Relaxed structures: R-3m Bi2Se3(0001) on Pa-3 MgTe2(100)

10 cells of Bi2Se3(0001) on 3 of MgTe2(100), with [10-10] along [010]; the film is strained by +1.9% and −2.0% in the plane and +0.2% along its normal. The learned potential PET-MAD placed the film on the substrate, for up to three pairs of terminations. DFT then relaxed up to 6 Å on each side of the interface, with the rest of the substrate held and the rest of the film rigid, and the same atoms of each slab alone.

The interface (60 Bi, 42 Mg, 90 Se and 84 Te atoms), relaxed in r2SCAN+rVV10:
276
Lattice="7.0431 0 0 0 21.1293 0 0 0 67.2" pbc="T T F"
Te 6.22 2.591 7.485
Te 4.353 6.107 7.488
Te 6.22 9.634 7.485
Te 4.353 13.15 7.488
Te 6.22 16.677 7.485
Te 4.353 20.193 7.488
Mg 3.66 3.488 8.561
Mg 6.907 7.017 8.565
Mg 3.66 10.531 8.561
Mg 6.907 14.06 8.565
Mg 3.66 17.574 8.561
Mg 6.907 21.103 8.565
Te 2.725 0.717 9.015
Te 0.804 4.244 9.014
Te 2.725 7.76 9.015
Te 0.804 11.287 9.014
Te 2.725 14.803 9.015
Te 0.804 18.33 9.014
Te 4.345 4.352 11.149
Te 4.345 11.395 11.149
Te 4.345 18.438 11.149
Te 6.217 0.832 11.153
Te 6.217 7.875 11.153
Te 6.217 14.918 11.153
Mg 3.476 0.029 11.835
Mg 0.043 3.551 11.834
Mg 3.476 7.072 11.835
Mg 0.043 10.594 11.834
Mg 3.476 14.116 11.835
Mg 0.043 17.637 11.834
Te 2.724 2.724 12.674
Te 0.797 6.246 12.674
Te 2.724 9.767 12.674
Te 0.797 13.289 12.674
Te 2.724 16.81 12.674
Te 0.797 20.332 12.674
Te 6.246 2.724 14.601
Te 4.319 6.246 14.601
Te 6.246 9.767 14.601
Te 4.319 13.289 14.601
Te 6.246 16.81 14.601
Te 4.319 20.332 14.601
Mg 0 0 15.398
Mg 3.522 3.522 15.398
Mg 0 7.043 15.398
Mg 3.522 10.565 15.398
Mg 0 14.086 15.398
Mg 3.522 17.608 15.398
Te 2.724 0.797 16.196
Te 0.797 4.319 16.196
Te 2.724 7.841 16.196
Te 0.797 11.362 16.196
Te 2.724 14.884 16.196
Te 0.797 18.405 16.196
Te 6.246 0.797 18.122
Te 4.319 4.319 18.122
Te 6.246 7.841 18.122
Te 4.319 11.362 18.122
Te 6.246 14.884 18.122
Te 4.319 18.405 18.122
Mg 3.522 0 18.92
Mg 0 3.522 18.92
Mg 3.522 7.043 18.92
Mg 0 10.565 18.92
Mg 3.522 14.086 18.92
Mg 0 17.608 18.92
Te 2.724 2.724 19.717
Te 0.797 6.246 19.717
Te 2.724 9.767 19.717
Te 0.797 13.289 19.717
Te 2.724 16.81 19.717
Te 0.797 20.332 19.717
Te 6.246 2.724 21.644
Te 4.319 6.246 21.644
Te 6.246 9.767 21.644
Te 4.319 13.289 21.644
Te 6.246 16.81 21.644
Te 4.319 20.332 21.644
Mg 0 0 22.441
Mg 3.522 3.522 22.441
Mg 0 7.043 22.441
Mg 3.522 10.565 22.441
Mg 0 14.086 22.441
Mg 3.522 17.608 22.441
Te 2.724 0.797 23.239
Te 0.797 4.319 23.239
Te 2.724 7.841 23.239
Te 0.797 11.362 23.239
Te 2.724 14.884 23.239
Te 0.797 18.405 23.239
Te 6.246 0.797 25.165
Te 4.319 4.319 25.165
Te 6.246 7.841 25.165
Te 4.319 11.362 25.165
Te 6.246 14.884 25.165
Te 4.319 18.405 25.165
Mg 7.009 3.505 25.991
Mg 3.559 7.019 26.02
Mg 7.001 10.537 26.02
Mg 3.567 14.057 26.004
Mg 7.002 17.587 25.969
Mg 3.555 21.116 25.959
Te 2.697 2.705 26.71
Te 0.814 6.234 26.736
Te 2.708 9.751 26.732
Te 0.822 13.265 26.705
Te 2.688 16.777 26.67
Te 0.836 20.303 26.676
Te 6.208 16.87 28.738
Te 4.37 20.375 28.692
Te 6.22 2.759 28.767
Te 4.326 13.373 28.847
Te 4.318 6.291 28.857
Te 6.25 9.842 28.88
Mg 3.372 17.704 29.232
Mg 0.161 0.064 29.259
Mg 3.367 3.525 29.342
Mg 0.142 14.17 29.292
Mg 0.14 7.053 29.381
Mg 3.381 10.604 29.359
Te 0.755 18.553 30.243
Te 2.796 0.82 30.324
Te 2.723 15.112 30.298
Te 0.754 4.358 30.392
Te 2.731 7.943 30.435
Te 0.812 11.555 30.364
Se 5.255 3.117 33.289
Se 5.327 7.338 33.289
Se 5.24 11.553 33.285
Se 5.301 15.78 33.297
Se 5.27 20.016 33.297
Se 1.668 1.04 33.394
Se 1.789 5.256 33.379
Se 1.727 9.452 33.352
Se 1.708 13.624 33.351
Se 1.804 17.883 33.39
Bi 4.121 1.009 34.84
Bi 4.121 13.663 34.84
Bi 0.579 3.14 34.913
Bi 4.162 5.241 34.872
Bi 0.614 7.354 34.918
Bi 4.132 9.441 34.851
Bi 0.575 11.557 34.9
Bi 0.601 15.77 34.906
Bi 4.151 17.893 34.894
Bi 0.58 20.005 34.91
Se 6.499 0.995 36.801
Se 2.996 3.116 36.792
Se 3.016 7.338 36.821
Se 6.498 9.437 36.836
Se 2.991 11.555 36.785
Se 6.502 13.677 36.812
Se 3.018 15.781 36.814
Se 6.549 17.892 36.834
Se 3.005 20.012 36.803
Se 6.52 5.241 36.856
Bi 1.883 0.997 38.749
Bi 5.405 3.11 38.749
Bi 1.883 5.223 38.749
Bi 5.405 7.335 38.749
Bi 1.883 9.448 38.749
Bi 5.405 11.561 38.749
Bi 1.883 13.674 38.749
Bi 5.405 15.787 38.749
Bi 1.883 17.9 38.749
Bi 5.405 20.013 38.749
Se 4.251 0.997 40.309
Se 0.73 3.109 40.309
Se 4.251 5.223 40.309
Se 0.73 7.335 40.309
Se 4.251 9.448 40.309
Se 0.73 11.561 40.309
Se 4.251 13.674 40.309
Se 0.73 15.787 40.309
Se 4.251 17.9 40.309
Se 0.73 20.013 40.309
Se 6.534 0.996 43.068
Se 3.013 3.109 43.068
Se 6.534 5.221 43.068
Se 3.013 7.334 43.068
Se 6.534 9.447 43.068
Se 3.013 11.56 43.068
Se 6.534 13.673 43.068
Se 3.013 15.786 43.068
Se 6.534 17.899 43.068
Se 3.013 20.012 43.068
Bi 1.862 0.996 44.626
Bi 5.384 3.109 44.626
Bi 1.862 5.222 44.626
Bi 5.384 7.335 44.626
Bi 1.862 9.448 44.626
Bi 5.384 11.561 44.626
Bi 1.862 13.674 44.626
Bi 5.384 15.787 44.626
Bi 1.862 17.9 44.626
Bi 5.384 20.013 44.626
Se 4.219 0.996 46.566
Se 0.698 3.108 46.566
Se 4.219 5.221 46.566
Se 0.698 7.334 46.566
Se 4.219 9.447 46.566
Se 0.698 11.56 46.566
Se 4.219 13.673 46.566
Se 0.698 15.786 46.566
Se 4.219 17.899 46.566
Se 0.698 20.012 46.566
Bi 6.579 0.997 48.505
Bi 3.057 3.11 48.505
Bi 6.579 5.223 48.505
Bi 3.057 7.335 48.505
Bi 6.579 9.448 48.505
Bi 3.057 11.561 48.505
Bi 6.579 13.674 48.505
Bi 3.057 15.787 48.505
Bi 6.579 17.9 48.505
Bi 3.057 20.013 48.505
Se 1.903 0.997 50.065
Se 5.425 3.109 50.065
Se 1.903 5.223 50.065
Se 5.425 7.335 50.065
Se 1.903 9.448 50.065
Se 5.425 11.561 50.065
Se 1.903 13.674 50.065
Se 5.425 15.787 50.065
Se 1.903 17.9 50.065
Se 5.425 20.013 50.065
Se 4.187 0.996 52.824
Se 0.665 3.109 52.824
Se 4.187 5.221 52.824
Se 0.665 7.334 52.824
Se 4.187 9.447 52.824
Se 0.665 11.56 52.824
Se 4.187 13.673 52.824
Se 0.665 15.786 52.824
Se 4.187 17.899 52.824
Se 0.665 20.012 52.824
Bi 6.558 0.996 54.382
Bi 3.036 3.109 54.382
Bi 6.558 5.222 54.382
Bi 3.036 7.335 54.382
Bi 6.558 9.448 54.382
Bi 3.036 11.561 54.382
Bi 6.558 13.674 54.382
Bi 3.036 15.787 54.382
Bi 6.558 17.9 54.382
Bi 3.036 20.013 54.382
Se 1.905 0.999 56.3
Se 5.427 3.112 56.3
Se 1.905 5.225 56.3
Se 5.427 7.338 56.3
Se 1.905 9.451 56.3
Se 5.427 11.563 56.3
Se 1.905 13.676 56.3
Se 5.427 15.789 56.3
Se 1.905 17.902 56.3
Se 5.427 20.015 56.3
Bi 4.291 1.002 58.237
Bi 0.77 3.115 58.237
Bi 4.291 5.228 58.237
Bi 0.77 7.341 58.237
Bi 4.291 9.454 58.237
Bi 0.77 11.567 58.237
Bi 4.291 13.68 58.237
Bi 0.77 15.793 58.237
Bi 4.291 17.906 58.237
Bi 0.77 20.019 58.237
Se 6.666 1.003 59.777
Se 3.144 3.116 59.777
Se 6.666 5.229 59.777
Se 3.144 7.342 59.777
Se 6.666 9.455 59.777
Se 3.144 11.568 59.777
Se 6.666 13.681 59.777
Se 3.144 15.794 59.777
Se 6.666 17.907 59.777
Se 3.144 20.02 59.777

The strained slab of R-3m Bi2Se3(0001) alone (60 Bi and 90 Se atoms), relaxed in r2SCAN+rVV10:
150
Lattice="7.0431 0 0 0 21.1293 0 0 0 40.32" pbc="T T F"
Se 1.758 0.992 6.948
Se 5.279 3.105 6.948
Se 1.758 5.218 6.948
Se 5.279 7.331 6.948
Se 1.758 9.444 6.948
Se 5.279 11.557 6.948
Se 1.758 13.669 6.948
Se 5.279 15.782 6.948
Se 1.758 17.895 6.948
Se 5.279 20.008 6.948
Bi 4.13 0.993 8.489
Bi 0.608 3.106 8.489
Bi 4.13 5.219 8.489
Bi 0.608 7.332 8.489
Bi 4.13 9.445 8.489
Bi 0.608 11.558 8.489
Bi 4.13 13.671 8.489
Bi 0.608 15.784 8.489
Bi 4.13 17.896 8.489
Bi 0.608 20.009 8.489
Se 6.518 0.994 10.426
Se 2.996 3.107 10.426
Se 6.518 5.219 10.426
Se 2.996 7.332 10.426
Se 6.518 9.445 10.426
Se 2.996 11.558 10.426
Se 6.518 13.671 10.426
Se 2.996 15.784 10.426
Se 6.518 17.897 10.426
Se 2.996 20.01 10.426
Bi 1.861 0.995 12.344
Bi 5.383 3.108 12.344
Bi 1.861 5.221 12.344
Bi 5.383 7.334 12.344
Bi 1.861 9.447 12.344
Bi 5.383 11.56 12.344
Bi 1.861 13.673 12.344
Bi 5.383 15.786 12.344
Bi 1.861 17.899 12.344
Bi 5.383 20.012 12.344
Se 4.229 0.995 13.903
Se 0.708 3.108 13.903
Se 4.229 5.221 13.903
Se 0.708 7.334 13.903
Se 4.229 9.447 13.903
Se 0.708 11.56 13.903
Se 4.229 13.673 13.903
Se 0.708 15.786 13.903
Se 4.229 17.899 13.903
Se 0.708 20.012 13.903
Se 6.513 0.994 16.663
Se 2.991 3.107 16.663
Se 6.513 5.22 16.663
Se 2.991 7.333 16.663
Se 6.513 9.446 16.663
Se 2.991 11.559 16.663
Se 6.513 13.672 16.663
Se 2.991 15.785 16.663
Se 6.513 17.898 16.663
Se 2.991 20.011 16.663
Bi 1.841 0.995 18.221
Bi 5.362 3.108 18.221
Bi 1.841 5.221 18.221
Bi 5.362 7.334 18.221
Bi 1.841 9.447 18.221
Bi 5.362 11.56 18.221
Bi 1.841 13.672 18.221
Bi 5.362 15.786 18.221
Bi 1.841 17.898 18.221
Bi 5.362 20.011 18.221
Se 4.197 0.994 20.16
Se 0.676 3.107 20.16
Se 4.197 5.22 20.16
Se 0.676 7.333 20.16
Se 4.197 9.446 20.16
Se 0.676 11.559 20.16
Se 4.197 13.672 20.16
Se 0.676 15.785 20.16
Se 4.197 17.898 20.16
Se 0.676 20.011 20.16
Bi 6.557 0.995 22.099
Bi 3.035 3.108 22.099
Bi 6.557 5.221 22.099
Bi 3.035 7.334 22.099
Bi 6.557 9.447 22.099
Bi 3.035 11.56 22.099
Bi 6.557 13.673 22.099
Bi 3.035 15.786 22.099
Bi 6.557 17.899 22.099
Bi 3.035 20.012 22.099
Se 1.882 0.995 23.659
Se 5.403 3.108 23.659
Se 1.882 5.221 23.659
Se 5.403 7.334 23.659
Se 1.882 9.447 23.659
Se 5.403 11.56 23.659
Se 1.882 13.673 23.659
Se 5.403 15.786 23.659
Se 1.882 17.899 23.659
Se 5.403 20.012 23.659
Se 4.165 0.994 26.418
Se 0.643 3.107 26.418
Se 4.165 5.22 26.418
Se 0.643 7.333 26.418
Se 4.165 9.446 26.418
Se 0.643 11.559 26.418
Se 4.165 13.672 26.418
Se 0.643 15.785 26.418
Se 4.165 17.898 26.418
Se 0.643 20.011 26.418
Bi 6.536 0.995 27.977
Bi 3.014 3.108 27.977
Bi 6.536 5.221 27.977
Bi 3.014 7.334 27.977
Bi 6.536 9.447 27.977
Bi 3.014 11.56 27.977
Bi 6.536 13.672 27.977
Bi 3.014 15.786 27.977
Bi 6.536 17.898 27.977
Bi 3.014 20.011 27.977
Se 1.883 0.997 29.895
Se 5.405 3.11 29.895
Se 1.883 5.223 29.895
Se 5.405 7.336 29.895
Se 1.883 9.449 29.895
Se 5.405 11.562 29.895
Se 1.883 13.675 29.895
Se 5.405 15.788 29.895
Se 1.883 17.901 29.895
Se 5.405 20.014 29.895
Bi 4.269 1.001 31.832
Bi 0.748 3.114 31.832
Bi 4.269 5.227 31.832
Bi 0.748 7.34 31.832
Bi 4.269 9.453 31.832
Bi 0.748 11.566 31.832
Bi 4.269 13.678 31.832
Bi 0.748 15.791 31.832
Bi 4.269 17.904 31.832
Bi 0.748 20.017 31.832
Se 6.644 1.002 33.371
Se 3.123 3.115 33.371
Se 6.644 5.228 33.371
Se 3.123 7.341 33.371
Se 6.644 9.454 33.371
Se 3.123 11.567 33.371
Se 6.644 13.68 33.371
Se 3.123 15.793 33.371
Se 6.644 17.905 33.371
Se 3.123 20.018 33.371
